Relaxed surfaces of Ti5N10Sc2Ge2 (P-3m1)

Miller indices refer to the conventional cell with roughly a = 3.0 Å, c = 24.9 Å. A slab's termination, or an adsorbate's site, needn't be the most stable one. Unless it was free, the lattice is the bulk crystal's, which may come from another functional.

A (0001) slab (2 Ge, 10 N, 2 Sc and 5 Ti atoms), relaxed in r2SCAN:
19
Lattice="3.0483 0 0 -1.5241 2.6399 0 0 0 36.8869" pbc="T T F"
N 1.524 0.88 7.44
Ge 0 1.76 8.021
N 0 1.76 9.879
Ti 0 0 10.942
N 1.524 0.88 12.167
Sc 0 1.76 13.5
N 0 0 14.84
Ti 1.524 0.88 16.038
N 0 1.76 17.234
Ti 0 0 18.443
N 1.524 0.88 19.652
Ti 0 1.76 20.849
N 0 0 22.047
Sc 1.524 0.88 23.386
N 0 1.76 24.72
Ti 0 0 25.944
N 1.524 0.88 27.008
Ge 1.524 0.88 28.866
N 0 1.76 29.447
